Relaxed structures from a DFT study of C6H6 adsorbed on Mo(110) precovered with 11.4 O per nm²

They can include metastable forms and reference structures, such as a clean host or a free molecule. Learned potentials proposed many of the starting structures, and made any amorphous part.

A slab (C6H6Mo100O20), relaxed in rev-vdW-DF2 with the first 50 atoms held:
132
Lattice="13.6343 0 0 -4.5448 12.8545 0 0 0 25" pbc="T T F"
Mo 0 0 6
Mo 2.727 0 6
Mo 5.454 0 6
Mo 8.181 0 6
Mo 10.907 0 6
Mo -0.909 2.571 6
Mo 1.818 2.571 6
Mo 4.545 2.571 6
Mo 7.272 2.571 6
Mo 9.998 2.571 6
Mo -1.818 5.142 6
Mo 0.909 5.142 6
Mo 3.636 5.142 6
Mo 6.363 5.142 6
Mo 9.089 5.142 6
Mo -2.727 7.713 6
Mo 0 7.713 6
Mo 2.727 7.713 6
Mo 5.454 7.713 6
Mo 8.181 7.713 6
Mo -3.636 10.284 6
Mo -0.909 10.284 6
Mo 1.818 10.284 6
Mo 4.545 10.284 6
Mo 7.272 10.284 6
Mo 0.909 1.286 8.226
Mo 3.636 1.286 8.226
Mo 6.363 1.286 8.226
Mo 9.089 1.286 8.226
Mo 11.816 1.286 8.226
Mo 0 3.856 8.226
Mo 2.727 3.856 8.226
Mo 5.454 3.856 8.226
Mo 8.181 3.856 8.226
Mo 10.907 3.856 8.226
Mo -0.909 6.427 8.226
Mo 1.818 6.427 8.226
Mo 4.545 6.427 8.226
Mo 7.272 6.427 8.226
Mo 9.999 6.427 8.226
Mo -1.818 8.998 8.226
Mo 0.909 8.998 8.226
Mo 3.636 8.998 8.226
Mo 6.363 8.998 8.226
Mo 9.089 8.998 8.226
Mo -2.727 11.569 8.226
Mo 0 11.569 8.226
Mo 2.727 11.569 8.226
Mo 5.454 11.569 8.226
Mo 8.181 11.569 8.226
Mo 5.453 0.014 10.429
Mo 10.029 2.473 10.435
Mo 4.56 2.574 10.425
Mo 9.123 5.046 10.437
Mo 3.638 5.161 10.44
Mo 8.207 7.621 10.441
Mo 2.736 7.736 10.449
Mo -3.605 10.26 10.442
Mo 1.822 10.303 10.42
Mo -4.504 12.794 10.448
Mo 6.399 12.76 10.444
Mo 2.705 0.064 10.468
Mo -0.86 2.522 10.477
Mo 7.285 2.531 10.455
Mo 1.817 2.596 10.468
Mo -1.761 5.101 10.485
Mo 6.373 5.109 10.463
Mo 0.908 5.17 10.527
Mo -2.675 7.686 10.487
Mo 5.465 7.691 10.457
Mo -0.011 7.757 10.521
Mo 7.308 10.194 10.457
Mo 4.562 10.252 10.454
Mo -0.941 10.355 10.47
Mo 3.645 12.81 10.458
Mo 11.96 0.894 12.634
Mo 3.753 1.369 12.646
Mo 11.028 3.451 12.627
Mo 5.573 3.886 12.64
Mo 10.093 6.02 12.632
Mo 9.183 8.602 12.636
Mo 0.937 9.141 12.615
Mo 8.339 11.186 12.647
Mo 2.784 11.613 12.648
Mo 0.074 11.652 12.631
Mo 9.225 1.138 12.7
Mo 6.434 1.335 12.656
Mo 8.306 3.703 12.712
Mo 2.902 3.928 12.652
Mo 7.377 6.281 12.721
Mo 4.629 6.435 12.709
Mo 1.913 6.566 12.683
Mo 6.45 8.84 12.72
Mo 3.684 9.033 12.706
Mo 5.577 11.409 12.708
Mo 0.848 1.712 12.796
Mo -1.957 9.396 12.777
Mo -2.706 11.949 12.819
Mo -0.124 4.298 12.938
Mo -1.046 6.855 12.972
O 0.003 0.039 13.651
O 12.632 2.569 13.711
O 11.73 5.118 13.719
O 10.799 7.667 13.712
O 10 10.238 13.702
O 1.399 3.328 13.842
O 10.539 0.177 13.892
O 7.722 0.349 13.853
O 9.611 2.742 13.906
O 6.806 2.925 13.891
O 8.696 5.312 13.913
O 5.909 5.444 13.897
O 3.184 5.541 13.855
O 0.436 5.947 13.946
O 7.78 7.888 13.918
O 4.987 8.055 13.907
O 2.195 8.237 13.865
O -0.508 8.59 13.896
O 6.913 10.475 13.893
O 4.047 10.672 13.878
C 4.896 0.631 14.754
C 3.731 1.447 14.948
C 0.254 12.03 14.889
C 2.46 0.82 14.953
H 5.851 1.081 15.044
C -1.038 11.448 15.008
C -2.221 12.247 15.042
H 1.594 1.425 15.234
H 3.837 2.479 15.287
H -1.108 10.402 15.312
H 1.117 11.485 15.281
H -3.13 11.829 15.475

A slab (C6H6Mo100O20), relaxed in rev-vdW-DF2 with the first 50 atoms held:
132
Lattice="13.6343 0 0 -4.5448 12.8545 0 0 0 25" pbc="T T F"
Mo 0 0 6
Mo 2.727 0 6
Mo 5.454 0 6
Mo 8.181 0 6
Mo 10.907 0 6
Mo -0.909 2.571 6
Mo 1.818 2.571 6
Mo 4.545 2.571 6
Mo 7.272 2.571 6
Mo 9.998 2.571 6
Mo -1.818 5.142 6
Mo 0.909 5.142 6
Mo 3.636 5.142 6
Mo 6.363 5.142 6
Mo 9.089 5.142 6
Mo -2.727 7.713 6
Mo 0 7.713 6
Mo 2.727 7.713 6
Mo 5.454 7.713 6
Mo 8.181 7.713 6
Mo -3.636 10.284 6
Mo -0.909 10.284 6
Mo 1.818 10.284 6
Mo 4.545 10.284 6
Mo 7.272 10.284 6
Mo 0.909 1.286 8.226
Mo 3.636 1.286 8.226
Mo 6.363 1.286 8.226
Mo 9.089 1.286 8.226
Mo 11.816 1.286 8.226
Mo 0 3.856 8.226
Mo 2.727 3.856 8.226
Mo 5.454 3.856 8.226
Mo 8.181 3.856 8.226
Mo 10.907 3.856 8.226
Mo -0.909 6.427 8.226
Mo 1.818 6.427 8.226
Mo 4.545 6.427 8.226
Mo 7.272 6.427 8.226
Mo 9.999 6.427 8.226
Mo -1.818 8.998 8.226
Mo 0.909 8.998 8.226
Mo 3.636 8.998 8.226
Mo 6.363 8.998 8.226
Mo 9.089 8.998 8.226
Mo -2.727 11.569 8.226
Mo 0 11.569 8.226
Mo 2.727 11.569 8.226
Mo 5.454 11.569 8.226
Mo 8.181 11.569 8.226
Mo -0.01 0.026 10.435
Mo 1.828 2.542 10.44
Mo 4.569 2.466 10.431
Mo 3.673 5.061 10.42
Mo -1.801 5.166 10.448
Mo 2.761 7.639 10.444
Mo -2.715 7.732 10.442
Mo -3.63 10.31 10.435
Mo 4.572 10.268 10.448
Mo -1.81 12.814 10.45
Mo 0.944 12.758 10.443
Mo 3.666 12.806 10.436
Mo 10.906 0.071 10.47
Mo 7.329 2.513 10.482
Mo -0.886 2.591 10.46
Mo 10.014 2.6 10.489
Mo 0.933 5.129 10.452
Mo 6.407 5.09 10.471
Mo 9.074 5.171 10.503
Mo 0.012 7.694 10.461
Mo 5.501 7.691 10.485
Mo 8.17 7.749 10.505
Mo 1.838 10.204 10.461
Mo -0.899 10.259 10.455
Mo 7.244 10.35 10.465
Mo 3.796 1.148 12.63
Mo 5.587 3.45 12.614
Mo 4.629 6.015 12.622
Mo 3.709 8.6 12.645
Mo 9.098 9.075 12.58
Mo 8.182 11.586 12.621
Mo 6.536 0.86 12.66
Mo 0.994 1.244 12.723
Mo 2.838 3.694 12.672
Mo 0.126 3.852 12.689
Mo 11.028 3.983 12.675
Mo 1.911 6.268 12.709
Mo -0.811 6.426 12.706
Mo 10.085 6.541 12.676
Mo 0.985 8.852 12.719
Mo -1.788 9.007 12.696
Mo 2.84 11.186 12.654
Mo 0.036 11.43 12.726
Mo -2.737 11.63 12.673
Mo 5.418 11.941 12.669
Mo 9.063 1.707 12.795
Mo 6.218 9.373 12.765
Mo 12.031 1.399 12.883
Mo 8.075 4.266 12.944
Mo 7.122 6.824 12.951
O 8.293 0.024 13.659
O 7.17 2.552 13.701
O 6.278 5.101 13.707
O 5.326 7.654 13.707
O 4.594 10.286 13.659
O 5.038 0.201 13.882
O 4.148 2.709 13.856
O 1.474 2.899 13.888
O 12.302 3.14 13.935
O 9.564 3.287 13.893
O 3.24 5.293 13.889
O 0.479 5.461 13.91
O 11.357 5.616 13.882
O 8.612 5.931 13.942
O 2.31 7.882 13.912
O -0.48 8.056 13.9
O 10.36 8.229 13.862
O 7.656 8.527 13.868
O 1.41 10.487 13.897
O -1.458 10.677 13.894
C 9.468 11.41 14.739
C -0.093 1.002 14.843
C -3.635 12.773 14.772
C 8.054 11.185 14.87
C 7.126 12.26 14.881
C 12.126 0.752 15.02
H -3.523 10.59 15.07
H 7.713 10.192 15.156
H 6.087 12.025 15.156
H 1.825 0.081 15.35
H 0.257 1.938 15.274
H 11.525 1.482 15.568

A slab (C6H6Mo100O20), relaxed in rev-vdW-DF2 with the first 50 atoms held:
132
Lattice="13.6343 0 0 -4.5448 12.8545 0 0 0 25" pbc="T T F"
Mo 0 0 6
Mo 2.727 0 6
Mo 5.454 0 6
Mo 8.181 0 6
Mo 10.907 0 6
Mo -0.909 2.571 6
Mo 1.818 2.571 6
Mo 4.545 2.571 6
Mo 7.272 2.571 6
Mo 9.998 2.571 6
Mo -1.818 5.142 6
Mo 0.909 5.142 6
Mo 3.636 5.142 6
Mo 6.363 5.142 6
Mo 9.089 5.142 6
Mo -2.727 7.713 6
Mo 0 7.713 6
Mo 2.727 7.713 6
Mo 5.454 7.713 6
Mo 8.181 7.713 6
Mo -3.636 10.284 6
Mo -0.909 10.284 6
Mo 1.818 10.284 6
Mo 4.545 10.284 6
Mo 7.272 10.284 6
Mo 0.909 1.286 8.226
Mo 3.636 1.286 8.226
Mo 6.363 1.286 8.226
Mo 9.089 1.286 8.226
Mo 11.816 1.286 8.226
Mo 0 3.856 8.226
Mo 2.727 3.856 8.226
Mo 5.454 3.856 8.226
Mo 8.181 3.856 8.226
Mo 10.907 3.856 8.226
Mo -0.909 6.427 8.226
Mo 1.818 6.427 8.226
Mo 4.545 6.427 8.226
Mo 7.272 6.427 8.226
Mo 9.999 6.427 8.226
Mo -1.818 8.998 8.226
Mo 0.909 8.998 8.226
Mo 3.636 8.998 8.226
Mo 6.363 8.998 8.226
Mo 9.089 8.998 8.226
Mo -2.727 11.569 8.226
Mo 0 11.569 8.226
Mo 2.727 11.569 8.226
Mo 5.454 11.569 8.226
Mo 8.181 11.569 8.226
Mo 2.724 0.047 10.43
Mo 10.033 2.48 10.447
Mo 1.818 2.616 10.443
Mo -1.793 5.129 10.432
Mo -0.013 7.754 10.443
Mo -0.919 10.327 10.441
Mo -4.485 12.812 10.435
Mo 5.45 0.002 10.482
Mo -0.859 2.548 10.481
Mo 7.282 2.528 10.464
Mo 4.548 2.587 10.472
Mo 6.374 5.106 10.467
Mo 9.118 5.053 10.45
Mo 0.892 5.175 10.474
Mo 3.635 5.162 10.463
Mo 8.223 7.625 10.463
Mo -2.68 7.687 10.452
Mo 2.721 7.716 10.479
Mo 5.476 7.677 10.47
Mo 4.568 10.245 10.47
Mo 7.318 10.203 10.462
Mo -3.582 10.251 10.452
Mo 1.815 10.285 10.477
Mo 3.656 12.812 10.464
Mo 6.428 12.774 10.475
Mo 12.015 0.958 12.635
Mo 9.208 1.087 12.714
Mo 6.473 1.264 12.729
Mo 3.694 1.425 12.65
Mo 1.025 1.531 12.703
Mo 10.959 3.444 12.663
Mo 8.269 3.657 12.719
Mo 5.54 3.839 12.729
Mo 2.763 4.023 12.692
Mo -0.084 4.087 12.681
Mo 10.107 5.99 12.666
Mo 7.393 6.239 12.724
Mo 4.635 6.4 12.722
Mo 1.819 6.603 12.668
Mo -0.911 6.685 12.701
Mo 9.236 8.576 12.668
Mo 6.496 8.815 12.727
Mo 3.751 8.988 12.714
Mo 0.9 9.169 12.668
Mo -1.801 9.266 12.7
Mo 8.339 11.144 12.658
Mo 5.602 11.402 12.732
Mo 2.847 11.556 12.714
Mo 0.009 11.728 12.665
Mo -2.722 11.84 12.668
O -2.639 7.609 13.61
O -4.493 12.852 13.641
O -1.704 4.978 13.651
O -3.549 10.232 13.659
O 1.234 3.163 13.846
O 2.221 8.207 13.847
O 10.615 0.192 13.87
O 7.765 0.313 13.934
O 4.955 0.452 13.87
O 9.619 2.706 13.921
O 6.833 2.879 13.937
O 4.041 3.003 13.873
O 8.717 5.275 13.92
O 5.929 5.458 13.925
O 3.098 5.657 13.887
O 7.836 7.856 13.919
O 5.034 8.031 13.916
O 6.934 10.436 13.915
O 4.141 10.609 13.918
O 1.322 10.773 13.852
H 0.683 9.168 15.474
H 0.722 6.688 15.672
C -0.242 8.628 15.682
C -0.22 7.226 15.808
C -1.42 9.337 15.948
H -1.42 10.428 15.893
C -1.37 6.552 16.228
H -1.353 5.468 16.346
C -2.569 8.652 16.36
C -2.542 7.265 16.503
H 10.146 9.204 16.565
H 10.195 6.732 16.82

A slab (C6H6Mo100O20), relaxed in rev-vdW-DF2 with the first 50 atoms held:
132
Lattice="13.6343 0 0 -4.5448 12.8545 0 0 0 25" pbc="T T F"
Mo 0 0 6
Mo 2.727 0 6
Mo 5.454 0 6
Mo 8.181 0 6
Mo 10.907 0 6
Mo -0.909 2.571 6
Mo 1.818 2.571 6
Mo 4.545 2.571 6
Mo 7.272 2.571 6
Mo 9.998 2.571 6
Mo -1.818 5.142 6
Mo 0.909 5.142 6
Mo 3.636 5.142 6
Mo 6.363 5.142 6
Mo 9.089 5.142 6
Mo -2.727 7.713 6
Mo 0 7.713 6
Mo 2.727 7.713 6
Mo 5.454 7.713 6
Mo 8.181 7.713 6
Mo -3.636 10.284 6
Mo -0.909 10.284 6
Mo 1.818 10.284 6
Mo 4.545 10.284 6
Mo 7.272 10.284 6
Mo 0.909 1.286 8.226
Mo 3.636 1.286 8.226
Mo 6.363 1.286 8.226
Mo 9.089 1.286 8.226
Mo 11.816 1.286 8.226
Mo 0 3.856 8.226
Mo 2.727 3.856 8.226
Mo 5.454 3.856 8.226
Mo 8.181 3.856 8.226
Mo 10.907 3.856 8.226
Mo -0.909 6.427 8.226
Mo 1.818 6.427 8.226
Mo 4.545 6.427 8.226
Mo 7.272 6.427 8.226
Mo 9.999 6.427 8.226
Mo -1.818 8.998 8.226
Mo 0.909 8.998 8.226
Mo 3.636 8.998 8.226
Mo 6.363 8.998 8.226
Mo 9.089 8.998 8.226
Mo -2.727 11.569 8.226
Mo 0 11.569 8.226
Mo 2.727 11.569 8.226
Mo 5.454 11.569 8.226
Mo 8.181 11.569 8.226
Mo 10.026 2.471 10.439
Mo 4.558 2.576 10.428
Mo 9.127 5.053 10.443
Mo 3.639 5.157 10.436
Mo 2.732 7.73 10.442
Mo -3.597 10.263 10.444
Mo 6.396 12.758 10.439
Mo 5.456 0.008 10.467
Mo 2.703 0.07 10.485
Mo -0.865 2.523 10.476
Mo 7.28 2.529 10.46
Mo 1.812 2.595 10.466
Mo -1.769 5.103 10.486
Mo 6.378 5.109 10.464
Mo 0.899 5.162 10.52
Mo 8.211 7.628 10.452
Mo -2.684 7.697 10.453
Mo -0.012 7.746 10.457
Mo 5.474 7.685 10.457
Mo 4.557 10.248 10.46
Mo 7.312 10.193 10.457
Mo 1.807 10.292 10.47
Mo -0.93 10.371 10.458
Mo -4.501 12.795 10.453
Mo 3.642 12.814 10.454
Mo 11.94 0.894 12.623
Mo 3.753 1.437 12.647
Mo 11.009 3.446 12.637
Mo 2.883 3.948 12.647
Mo 5.574 3.891 12.641
Mo 10.105 6.032 12.64
Mo 0.911 9.122 12.632
Mo 8.34 11.179 12.643
Mo 9.196 1.112 12.707
Mo 6.429 1.333 12.68
Mo 8.313 3.709 12.709
Mo 7.395 6.28 12.722
Mo 4.637 6.421 12.707
Mo 1.895 6.574 12.661
Mo 9.212 8.614 12.659
Mo 6.481 8.834 12.722
Mo 3.745 8.976 12.693
Mo -1.885 9.356 12.668
Mo 5.566 11.396 12.712
Mo 2.801 11.597 12.695
Mo 0.008 11.681 12.712
Mo 0.82 1.705 12.795
Mo -1.004 6.859 12.825
Mo -0.153 4.298 12.934
Mo -2.722 11.984 12.852
O 13.57 0.034 13.661
O 12.614 2.563 13.717
O 11.707 5.104 13.707
O -2.672 7.706 13.671
O -3.587 10.236 13.681
O 1.358 3.354 13.824
O 2.207 8.205 13.837
O 1.362 10.652 13.802
O 10.525 0.166 13.888
O 7.69 0.362 13.907
O 9.6 2.728 13.907
O 6.823 2.939 13.884
O 8.713 5.313 13.918
O 5.926 5.44 13.896
O 3.181 5.554 13.855
O 0.404 5.985 13.904
O 7.824 7.886 13.92
O 5.026 8.036 13.916
O 6.919 10.463 13.896
O 4.1 10.623 13.886
C 4.666 1.075 14.927
C 2.228 0.91 14.965
C 3.401 1.722 14.958
C 0.164 12.499 15.039
C -1.007 11.712 15.096
C -2.292 12.344 15.094
H 1.28 1.406 15.2
H 5.559 1.639 15.207
H 3.321 2.771 15.245
H 1.113 12.053 15.325
H -0.923 10.668 15.409
H -3.159 11.83 15.513
